Relaxed point defects in ZnAs (Pbca)

Each is one defect in a periodic cell, named by the atoms that it adds and removes. Nearby atoms may have rearranged, and its site needn't be the most stable one. Unless it was free, the lattice is the bulk crystal's, which may come from another functional.

Zn in place of one As atom (As31Zn33, charge +3), relaxed in r2SCAN:
64
Lattice="11.3512 0 0 5.6756 -7.2401 -7.5616 5.6756 7.2401 -7.5616" pbc="T T T"
As 17.855 0.508 -14.336
Zn 20.208 -0.832 -14.062
Zn 17.191 -0.846 -12.378
As 14.793 0.524 -12.27
As 9.271 0.573 -12.065
Zn 11.26 -1.01 -11.913
As 12.113 -4.189 -10.556
As 17.765 -4.18 -10.644
As 13.339 -0.535 -10.625
As 19.037 -0.548 -10.589
As 12.114 3.065 -10.574
As 17.724 3.124 -10.564
Zn 8.614 -2.846 -10.397
Zn 14.371 -2.748 -10.369
Zn 16.837 0.863 -10.274
Zn 8.677 4.428 -10.28
Zn 14.418 4.48 -10.288
Zn 11.029 0.927 -10.213
Zn 17.192 -2.751 -8.745
Zn 11.55 -2.798 -8.586
Zn 8.29 0.827 -8.585
Zn 13.953 0.88 -8.627
Zn 11.669 4.394 -8.563
Zn 17.276 4.605 -8.526
As 9.275 -4.197 -8.351
As 14.89 -4.152 -8.378
As 10.518 -0.591 -8.29
As 16.209 -0.552 -8.333
As 9.297 3.073 -8.316
As 15.023 3.121 -8.319
Zn 7.11 -6.085 -6.867
As 7.597 -3.226 -6.847
As 13.34 -3.094 -6.823
As 6.444 0.481 -6.812
As 12.109 0.522 -6.82
As 7.715 4.129 -6.782
As 13.45 4.183 -6.787
Zn 8.877 6.271 -6.668
Zn 11.136 -4.519 -6.574
Zn 5.186 -4.072 -6.594
Zn 14.334 -0.855 -6.594
Zn 5.509 2.759 -6.617
Zn 11.132 2.759 -6.566
Zn 8.688 -0.829 -6.485
Zn 13.935 2.698 -4.857
Zn 13.887 -4.428 -4.789
Zn 5.875 -0.858 -4.792
Zn 11.459 -0.835 -4.82
Zn 8.304 2.776 -4.776
Zn 8.266 -4.417 -4.737
As 10.523 -3.118 -4.597
As 3.598 0.481 -4.583
As 10.541 4.154 -4.587
As 9.308 0.545 -4.478
As 4.844 3.992 -4.548
As 4.851 -3.052 -4.443
As 13.354 -0.606 -3.069
As 7.746 -0.545 -2.963
Zn 5.526 0.814 -2.832
Zn 11.152 0.828 -2.672
Zn 3.083 0.766 -1.422
Zn 8.467 0.767 -0.986
As 5.063 -0.614 -0.788
As 10.899 -0.284 -0.436

Zn in place of one As atom (As31Zn33, charge -3), relaxed in r2SCAN:
64
Lattice="11.3512 0 0 5.6756 -7.2401 -7.5616 5.6756 7.2401 -7.5616" pbc="T T T"
As 17.832 0.549 -14.367
Zn 12.114 0.611 -14.316
Zn 20.145 -0.832 -14.117
Zn 14.129 -0.735 -14.017
Zn 11.756 -0.946 -12.481
Zn 17.195 -0.81 -12.377
As 9.368 0.539 -12.125
As 14.995 0.579 -12.031
As 12.133 -4.16 -10.559
As 17.803 -4.139 -10.557
As 19.071 -0.487 -10.587
As 12.101 3.091 -10.567
As 17.826 3.123 -10.575
As 13.439 -0.517 -10.497
Zn 14.347 4.317 -10.526
Zn 11.173 0.803 -10.404
Zn 14.394 -2.767 -10.306
Zn 8.695 -2.749 -10.308
Zn 16.836 0.874 -10.321
Zn 8.691 4.5 -10.281
Zn 8.367 0.831 -8.581
Zn 17.206 4.528 -8.584
Zn 11.54 -2.778 -8.546
Zn 17.256 -2.825 -8.461
Zn 14.069 0.837 -8.521
Zn 11.576 4.493 -8.546
As 9.318 -4.13 -8.321
As 14.988 -4.148 -8.333
As 10.633 -0.504 -8.336
As 16.291 -0.531 -8.32
As 9.333 3.08 -8.314
As 15.008 3.105 -8.347
As 13.4 -3.074 -6.807
As 7.767 -2.994 -6.808
As 6.49 0.545 -6.794
As 12.166 0.546 -6.777
As 7.732 4.164 -6.803
As 13.435 4.17 -6.813
Zn 11.105 -4.479 -6.517
Zn 8.81 -0.806 -6.536
Zn 14.445 -0.85 -6.516
Zn 5.498 2.798 -6.55
Zn 11.168 2.782 -6.531
Zn 5.297 -4.549 -6.366
Zn 7.641 -4.918 -5.224
Zn 14.011 -4.456 -4.798
Zn 11.652 -0.881 -4.776
Zn 5.926 -0.79 -4.783
Zn 8.307 2.788 -4.8
Zn 13.998 2.802 -4.777
As 10.597 -3.07 -4.554
As 4.862 -2.978 -4.453
As 3.648 0.557 -4.539
As 9.352 0.557 -4.539
As 4.89 4.151 -4.509
As 10.588 4.171 -4.536
As 7.756 -0.564 -3.059
As 13.43 -0.473 -2.985
Zn 11.172 0.843 -2.753
Zn 5.529 0.818 -2.745
Zn 8.396 0.774 -1.035
Zn 2.625 0.809 -0.865
As 4.935 -0.523 -0.766
As 10.619 -0.475 -0.743

Zn in place of one As atom (As31Zn33, charge +2, atomic moments summing to 0.6 μB), relaxed in r2SCAN:
64
Lattice="11.3512 0 0 5.6756 -7.2401 -7.5616 5.6756 7.2401 -7.5616" pbc="T T T"
As 17.841 0.531 -14.323
Zn 14.48 -0.806 -14.163
Zn 20.102 -0.847 -14.067
Zn 17.219 -0.845 -12.347
As 14.933 0.533 -12.133
As 9.326 0.552 -12.098
Zn 11.349 -0.997 -11.89
As 17.786 -4.178 -10.602
As 13.41 -0.551 -10.578
As 19.084 -0.53 -10.583
As 12.145 3.094 -10.567
As 17.783 3.093 -10.57
As 12.131 -4.183 -10.539
Zn 8.66 -2.81 -10.361
Zn 14.428 -2.777 -10.319
Zn 16.815 0.853 -10.326
Zn 8.688 4.457 -10.268
Zn 14.444 4.488 -10.293
Zn 11.091 0.95 -10.207
Zn 17.268 -2.724 -8.687
Zn 11.578 -2.772 -8.567
Zn 8.311 0.853 -8.576
Zn 13.959 0.858 -8.582
Zn 17.237 4.522 -8.578
Zn 11.635 4.402 -8.544
As 14.953 -4.193 -8.325
As 9.33 -4.127 -8.331
As 10.565 -0.547 -8.299
As 16.242 -0.532 -8.328
As 9.294 3.114 -8.276
As 14.997 3.089 -8.31
Zn 6.71 -6.523 -7.113
As 7.694 -3.142 -6.815
As 13.396 -3.095 -6.808
As 6.459 0.509 -6.802
As 12.129 0.533 -6.788
As 7.697 4.209 -6.775
As 13.429 4.152 -6.774
Zn 5.359 -4.149 -6.571
Zn 14.377 -0.854 -6.564
Zn 5.515 2.774 -6.608
Zn 11.165 -4.474 -6.547
Zn 8.697 -0.828 -6.518
Zn 11.134 2.761 -6.536
Zn 8.3 -4.459 -4.775
Zn 13.964 -4.432 -4.777
Zn 5.865 -0.829 -4.79
Zn 11.5 -0.836 -4.8
Zn 13.949 2.722 -4.81
Zn 8.304 2.81 -4.783
As 10.569 -3.096 -4.557
As 3.605 0.5 -4.553
As 10.575 4.157 -4.558
As 4.876 -3.054 -4.451
As 9.292 0.556 -4.527
As 4.872 4.017 -4.538
As 13.379 -0.556 -3.005
As 7.722 -0.546 -3.021
Zn 5.492 0.826 -2.782
Zn 11.123 0.83 -2.734
Zn 3.032 0.825 -1.252
Zn 8.338 0.779 -1.015
As 5.03 -0.598 -0.745
As 10.571 -0.497 -0.689

Zn in place of one As atom (As31Zn33, charge -2, atomic moments summing to 0.6 μB), relaxed in r2SCAN:
64
Lattice="11.3512 0 0 5.6756 -7.2401 -7.5616 5.6756 7.2401 -7.5616" pbc="T T T"
Zn 12.157 0.596 -14.366
As 17.843 0.554 -14.36
Zn 20.149 -0.832 -14.112
Zn 14.264 -0.698 -14.101
Zn 11.689 -0.888 -12.358
Zn 17.225 -0.815 -12.37
As 9.364 0.548 -12.114
As 15.006 0.567 -12.047
As 12.136 -4.149 -10.561
As 17.814 -4.138 -10.563
As 19.08 -0.484 -10.575
As 12.101 3.096 -10.56
As 17.821 3.123 -10.577
As 13.448 -0.531 -10.518
Zn 14.356 4.326 -10.52
Zn 14.419 -2.779 -10.301
Zn 8.712 -2.738 -10.326
Zn 11.151 0.841 -10.339
Zn 16.841 0.872 -10.32
Zn 8.691 4.494 -10.282
Zn 11.545 -2.766 -8.558
Zn 8.356 0.849 -8.562
Zn 17.199 4.534 -8.6
Zn 17.245 -2.843 -8.464
Zn 14.052 0.833 -8.519
Zn 11.574 4.468 -8.532
As 14.996 3.098 -8.356
As 14.982 -4.169 -8.312
As 9.321 -4.13 -8.344
As 10.615 -0.506 -8.316
As 16.287 -0.544 -8.324
As 9.308 3.116 -8.284
As 13.394 -3.073 -6.809
As 7.746 -3.041 -6.81
As 6.483 0.541 -6.804
As 12.157 0.55 -6.773
As 7.707 4.195 -6.771
As 13.436 4.172 -6.816
Zn 5.491 2.797 -6.589
Zn 11.107 -4.472 -6.532
Zn 14.445 -0.853 -6.521
Zn 8.776 -0.831 -6.514
Zn 11.154 2.781 -6.523
Zn 5.26 -4.581 -6.333
Zn 7.653 -4.941 -5.192
Zn 13.999 -4.444 -4.795
Zn 11.639 -0.883 -4.781
Zn 5.917 -0.783 -4.78
Zn 8.32 2.794 -4.794
Zn 13.986 2.796 -4.796
As 10.59 -3.074 -4.562
As 4.863 -2.981 -4.452
As 3.654 0.56 -4.549
As 9.343 0.554 -4.533
As 4.911 4.144 -4.543
As 10.596 4.174 -4.534
As 7.745 -0.566 -3.057
As 13.438 -0.481 -3
Zn 11.18 0.845 -2.765
Zn 5.516 0.834 -2.74
Zn 8.377 0.764 -1.033
Zn 2.672 0.815 -0.936
As 4.959 -0.539 -0.751
As 10.613 -0.478 -0.754

As in place of one Zn atom (As33Zn31, charge +1), relaxed in r2SCAN:
64
Lattice="11.3512 0 0 5.6756 -7.2401 -7.5616 5.6756 7.2401 -7.5616" pbc="T T T"
As 17.796 0.541 -14.363
As 12.128 0.556 -14.36
Zn 14.399 -0.823 -14.105
Zn 20.06 -0.799 -14.103
Zn 11.475 -0.855 -12.431
Zn 17.235 -0.867 -12.38
As 14.964 0.524 -12.088
As 9.291 0.554 -12.091
As 13.341 -0.649 -10.671
As 12.123 -4.158 -10.583
As 17.813 -4.16 -10.611
As 19.062 -0.546 -10.585
As 12.129 3.08 -10.568
As 17.797 3.092 -10.563
Zn 11.132 0.835 -10.353
Zn 16.843 0.844 -10.37
Zn 14.373 4.471 -10.358
Zn 14.398 -2.854 -10.338
Zn 8.71 -2.789 -10.318
Zn 8.728 4.466 -10.318
Zn 17.251 -2.868 -8.568
Zn 11.553 -2.78 -8.577
Zn 8.298 0.837 -8.591
As 14.071 0.802 -8.574
Zn 11.566 4.486 -8.588
Zn 17.324 4.541 -8.572
As 10.57 -0.536 -8.354
As 14.99 -4.167 -8.32
As 9.3 -4.15 -8.321
As 16.278 -0.536 -8.322
As 9.312 3.077 -8.336
As 15.06 3.258 -8.296
As 7.727 -3.074 -6.797
As 13.388 -3.115 -6.812
As 12.085 0.521 -6.783
As 6.447 0.558 -6.785
As 7.761 4.172 -6.806
As 13.396 4.199 -6.795
Zn 11.122 -4.473 -6.552
Zn 8.727 -0.829 -6.556
Zn 5.519 2.831 -6.551
Zn 11.153 2.808 -6.589
Zn 5.462 -4.465 -6.515
Zn 14.402 -0.929 -6.42
Zn 8.302 -4.472 -4.804
Zn 13.967 -4.446 -4.785
Zn 5.882 -0.843 -4.791
Zn 8.307 2.77 -4.823
Zn 13.997 2.799 -4.826
Zn 11.549 -0.886 -4.749
As 10.575 4.141 -4.558
As 4.903 -3.084 -4.537
As 10.568 -3.109 -4.541
As 9.314 0.538 -4.546
As 3.625 0.55 -4.536
As 4.887 4.144 -4.541
As 7.717 -0.53 -3.038
As 13.401 -0.53 -3.011
Zn 5.466 0.854 -2.769
Zn 11.132 0.856 -2.773
Zn 2.643 0.843 -1.013
Zn 8.31 0.829 -1.037
As 4.899 -0.525 -0.773
As 10.581 -0.505 -0.766

As in place of one Zn atom (As33Zn31, charge +3), relaxed in r2SCAN:
64
Lattice="11.3512 0 0 5.6756 -7.2401 -7.5616 5.6756 7.2401 -7.5616" pbc="T T T"
As 12.13 0.529 -14.377
As 17.802 0.53 -14.368
Zn 14.374 -0.843 -14.106
Zn 20.052 -0.846 -14.123
Zn 11.385 -0.834 -12.473
Zn 17.259 -0.875 -12.393
As 9.262 0.556 -12.1
As 14.995 0.553 -12.106
As 12.148 -4.135 -10.583
As 17.805 -4.14 -10.59
As 19.07 -0.559 -10.58
As 13.419 -0.506 -10.609
As 12.111 3.081 -10.584
As 17.803 3.101 -10.584
Zn 11.102 0.86 -10.384
Zn 16.907 0.854 -10.411
Zn 14.347 4.402 -10.407
Zn 8.717 -2.8 -10.32
Zn 14.418 -2.779 -10.293
Zn 8.738 4.462 -10.331
Zn 11.553 -2.784 -8.57
Zn 8.296 0.837 -8.599
Zn 11.533 4.483 -8.614
Zn 17.425 4.554 -8.624
Zn 17.206 -2.886 -8.53
As 10.599 -0.532 -8.379
As 16.291 -0.464 -8.374
As 14.073 0.758 -8.444
As 14.975 -4.166 -8.318
As 9.3 -4.139 -8.317
As 9.302 3.074 -8.342
As 14.99 3.12 -8.305
As 13.382 -3.11 -6.81
As 7.718 -3.035 -6.822
As 12.049 0.545 -6.781
As 6.436 0.572 -6.782
As 7.754 4.147 -6.799
As 13.361 4.133 -6.813
Zn 8.766 -0.813 -6.557
Zn 5.518 2.831 -6.554
Zn 11.112 2.827 -6.591
Zn 5.433 -4.512 -6.508
Zn 11.107 -4.487 -6.544
Zn 14.423 -0.988 -6.28
Zn 8.259 -4.472 -4.871
Zn 13.973 -4.434 -4.798
Zn 5.909 -0.85 -4.799
Zn 8.332 2.806 -4.778
Zn 13.979 2.799 -4.81
Zn 11.537 -0.895 -4.711
As 4.903 -3.083 -4.559
As 10.557 -3.111 -4.548
As 3.642 0.575 -4.498
As 9.331 0.557 -4.544
As 4.899 4.157 -4.533
As 10.58 4.157 -4.548
As 7.746 -0.56 -3.048
As 13.4 -0.529 -3.006
Zn 5.52 0.853 -2.765
Zn 11.148 0.877 -2.748
Zn 8.295 0.827 -1.042
Zn 2.668 0.855 -1.014
As 10.565 -0.558 -0.771
As 4.898 -0.52 -0.779

As in place of one Zn atom (As33Zn31, charge -1), relaxed in r2SCAN:
64
Lattice="11.3512 0 0 5.6756 -7.2401 -7.5616 5.6756 7.2401 -7.5616" pbc="T T T"
As 17.804 0.531 -14.348
As 12.14 0.556 -14.349
Zn 14.392 -0.815 -14.088
Zn 20.058 -0.81 -14.117
Zn 11.523 -0.843 -12.363
Zn 17.242 -0.799 -12.314
As 9.325 0.553 -12.119
As 14.938 0.5 -12.026
As 17.848 -4.233 -10.665
As 12.129 -4.162 -10.567
As 13.339 -0.663 -10.576
As 19.088 -0.528 -10.607
As 12.087 3.08 -10.583
As 17.809 3.069 -10.555
Zn 8.744 4.475 -10.353
Zn 8.73 -2.785 -10.325
Zn 14.453 -2.83 -10.289
Zn 11.123 0.848 -10.284
Zn 16.768 0.854 -10.256
Zn 14.359 4.452 -10.305
Zn 17.5 -2.828 -8.674
Zn 11.586 -2.759 -8.561
Zn 8.317 0.858 -8.607
Zn 11.59 4.464 -8.563
As 13.539 0.955 -8.456
Zn 17.269 4.521 -8.548
As 16.466 -0.698 -8.394
As 9.304 3.117 -8.353
As 9.344 -4.173 -8.328
As 15.016 -4.159 -8.302
As 10.467 -0.556 -8.304
As 15.095 3.158 -8.308
Zn 14.521 -0.718 -6.855
As 7.78 -3.15 -6.758
As 13.433 -3.004 -6.827
As 6.504 0.513 -6.836
As 7.752 4.167 -6.789
As 13.427 4.179 -6.818
As 11.824 0.568 -6.651
Zn 5.509 -4.421 -6.595
Zn 11.217 -4.446 -6.561
Zn 5.531 2.777 -6.57
Zn 8.651 -0.859 -6.516
Zn 11.038 2.853 -6.521
Zn 13.99 -4.423 -4.821
Zn 5.854 -0.814 -4.818
Zn 8.331 2.77 -4.79
Zn 14.017 2.773 -4.842
Zn 8.286 -4.513 -4.745
Zn 11.561 -0.954 -4.746
As 4.91 -3.059 -4.598
As 3.612 0.513 -4.642
As 4.913 4.127 -4.562
As 10.562 -3.153 -4.528
As 9.29 0.51 -4.512
As 10.59 4.198 -4.509
As 13.423 -0.54 -3.06
As 7.678 -0.542 -3.005
Zn 11.125 0.815 -2.794
Zn 5.41 0.855 -2.799
Zn 2.643 0.824 -1.031
Zn 8.321 0.861 -1.041
As 4.902 -0.535 -0.757
As 10.592 -0.495 -0.764
